Relaxed structures: I41/amd Sn(100) on Cmc21 WP2(010)

6 cells of Sn(100) on 7 of WP2(010), with [010] along [10-1]; the film is strained by +1.1% and −2.1% in the plane and +0.1% along its normal. The learned potential PET-MAD placed the film on the substrate, for up to three pairs of terminations. DFT then relaxed up to 6 Å on each side of the interface, with the rest of the substrate held and the rest of the film rigid, and the same atoms of each slab alone.

The interface (P84Sn48W42), relaxed in r2SCAN+rVV10:
174
Lattice="3.1716 4.9722 0 -15.8578 9.9445 0 0 0 40.32" pbc="T T F"
P -4.753 3.789 6.848
P -1.582 3.789 6.848
P 1.59 3.789 6.848
P -11.097 8.761 6.848
P -7.925 8.761 6.848
P -4.753 8.761 6.848
P -11.097 13.734 6.848
P -7.925 5.537 8.216
P -4.753 5.537 8.216
P -1.582 5.537 8.216
P 1.59 5.537 8.216
P -14.268 10.509 8.216
P -11.097 10.509 8.216
P -7.925 10.509 8.216
W -3.168 2.5 8.257
W 0.004 2.5 8.257
W -9.511 7.472 8.257
W -6.339 7.472 8.257
W -3.168 7.472 8.257
W -12.682 12.445 8.257
W -9.511 12.445 8.257
P -4.753 3.082 9.992
P -1.582 3.082 9.992
P 1.59 3.082 9.992
P -11.096 8.055 9.992
P -7.925 8.055 9.992
P -4.753 8.055 9.992
P -11.096 13.027 9.992
W -6.34 4.971 10.154
W -3.168 4.971 10.154
W 0.003 4.971 10.154
W -15.854 9.944 10.154
W -12.683 9.944 10.154
W -9.511 9.944 10.154
W -6.34 9.944 10.154
P -1.583 1.459 11.39
P -7.926 6.431 11.39
P -4.755 6.431 11.39
P -1.583 6.431 11.39
P -14.27 11.403 11.39
P -11.098 11.403 11.39
P -7.926 11.403 11.39
P -6.343 3.981 12.482
P -3.172 3.981 12.482
P 0 3.981 12.482
P -12.686 8.953 12.482
P -9.515 8.953 12.482
P -6.343 8.953 12.482
P -12.686 13.925 12.482
W -1.586 2.482 13.68
W -11.101 7.455 13.68
W -7.929 7.455 13.68
W -4.757 7.455 13.68
W -1.586 7.455 13.68
W -14.272 12.427 13.68
W -11.101 12.427 13.68
P 0 0.583 13.945
P -6.343 5.555 13.945
P -3.172 5.555 13.945
P 0 5.555 13.945
P -12.686 10.527 13.945
P -9.515 10.527 13.945
P -6.343 10.527 13.945
P -3.172 3.069 15.495
P 0 3.069 15.495
P -12.686 8.041 15.495
P -9.515 8.041 15.495
P -6.343 8.041 15.495
P -3.172 8.041 15.495
P -12.686 13.013 15.495
W -4.757 4.968 15.76
W -1.586 4.968 15.76
W 1.586 4.968 15.76
W -14.272 9.941 15.76
W -11.101 9.941 15.76
W -7.929 9.941 15.76
W -4.757 9.941 15.76
P 0 1.495 16.958
P -9.515 6.467 16.958
P -6.343 6.467 16.958
P -3.172 6.467 16.958
P 0 6.467 16.958
P -12.686 11.439 16.958
P -9.515 11.439 16.958
P -7.927 8.927 18.048
P -4.754 8.931 18.048
P -4.761 3.969 18.053
P -1.587 3.968 18.051
P 1.583 3.961 18.05
P -11.097 8.926 18.051
P -11.101 13.902 18.051
W -3.175 2.489 19.27
W -0.008 2.483 19.279
W -9.508 7.445 19.273
W -6.335 7.445 19.271
W -3.171 7.45 19.27
W -12.69 12.427 19.278
W -9.517 12.419 19.277
P -7.904 5.54 19.497
P -4.759 5.548 19.507
P -1.6 5.561 19.49
P 1.576 5.559 19.486
P -14.274 10.526 19.485
P -11.099 10.52 19.487
P -7.924 10.517 19.486
P -4.74 3.047 21.121
P -1.609 3.092 21.143
P 1.567 3.085 21.133
P -11.094 8.024 21.129
P -7.909 8.019 21.135
P -4.75 7.989 21.14
P -11.103 13 21.144
W -6.334 4.932 21.292
W -3.177 4.981 21.29
W -0.015 4.973 21.254
W -12.685 9.911 21.255
W -9.51 9.908 21.264
W -6.328 9.906 21.251
W -12.689 14.895 21.26
P -1.583 1.388 22.47
P -7.92 6.341 22.49
P -14.265 11.336 22.464
P -11.097 11.315 22.491
P -7.912 11.315 22.472
P -4.77 6.375 22.605
P -1.626 6.41 22.574
Sn -3.067 8.593 23.996
Sn -6.181 9.039 24.005
Sn -0.221 4.337 24.079
Sn -12.697 9.094 24.055
Sn -9.48 9.077 24.071
Sn -12.692 14.182 24.137
Sn -3.285 4.26 24.203
Sn -1.935 1.713 25.118
Sn -7.733 6.722 25.131
Sn -14.526 11.867 25.076
Sn -11.161 11.544 25.223
Sn -7.835 11.511 25.155
Sn -3.786 8.774 26.944
Sn -2.73 5.02 27.036
Sn -0.329 3.368 27.842
Sn -11.669 13.84 27.78
Sn 1.618 5.595 27.946
Sn -5.351 6.305 27.909
Sn -8.159 8.188 27.887
Sn -10.726 9.843 27.852
Sn -6.188 10.389 27.898
Sn -13.521 11.51 27.899
Sn -1.211 7.513 27.96
Sn -8.941 12.212 27.962
Sn -1.184 3.84 30.712
Sn 2.69 4.896 30.709
Sn -3.827 5.498 30.712
Sn 0.047 6.553 30.709
Sn -6.47 7.155 30.712
Sn -2.596 8.21 30.709
Sn -9.113 8.812 30.712
Sn -5.239 9.868 30.709
Sn -11.756 10.47 30.712
Sn -7.882 11.525 30.709
Sn -14.399 12.127 30.712
Sn -10.525 13.183 30.709
Sn -0.134 3.182 33.49
Sn -2.777 4.839 33.49
Sn 1.592 5.577 33.475
Sn -5.42 6.497 33.49
Sn -1.051 7.234 33.475
Sn -8.063 8.154 33.49
Sn -3.694 8.892 33.475
Sn -10.706 9.811 33.49
Sn -6.337 10.549 33.475
Sn -13.349 11.469 33.49
Sn -8.98 12.207 33.475
Sn -11.623 13.864 33.475

The strained slab of I41/amd Sn(100) alone (Sn48), relaxed in r2SCAN+rVV10:
48
Lattice="3.1716 4.9722 0 -15.8578 9.9445 0 0 0 21.6" pbc="T T F"
Sn 2.861 4.788 6.542
Sn 0.219 6.445 6.542
Sn -2.424 8.102 6.542
Sn -5.067 9.76 6.542
Sn -7.71 11.417 6.542
Sn -10.353 13.075 6.542
Sn 1.23 2.331 6.56
Sn -1.413 3.989 6.56
Sn -4.056 5.646 6.56
Sn -6.699 7.303 6.56
Sn -9.342 8.961 6.56
Sn -11.985 10.618 6.56
Sn -0.174 3.212 9.266
Sn -2.817 4.87 9.266
Sn 1.618 5.569 9.251
Sn -5.46 6.527 9.266
Sn -1.025 7.226 9.251
Sn -8.103 8.185 9.266
Sn -3.668 8.884 9.251
Sn -10.746 9.842 9.266
Sn -6.311 10.541 9.251
Sn -13.389 11.499 9.266
Sn -8.954 12.198 9.251
Sn -11.597 13.856 9.251
Sn -1.208 3.853 12.269
Sn 2.666 4.908 12.266
Sn -3.851 5.51 12.269
Sn 0.023 6.566 12.266
Sn -6.494 7.168 12.269
Sn -2.62 8.223 12.266
Sn -9.137 8.825 12.269
Sn -5.263 9.88 12.266
Sn -11.78 10.482 12.269
Sn -7.906 11.538 12.266
Sn -14.423 12.14 12.269
Sn -10.549 13.195 12.266
Sn -0.158 3.194 15.046
Sn -2.801 4.852 15.046
Sn 1.567 5.589 15.031
Sn -5.444 6.509 15.046
Sn -1.076 7.247 15.031
Sn -8.087 8.166 15.046
Sn -3.719 8.904 15.031
Sn -10.73 9.824 15.046
Sn -6.362 10.562 15.031
Sn -13.373 11.481 15.046
Sn -9.005 12.219 15.031
Sn -11.648 13.876 15.031
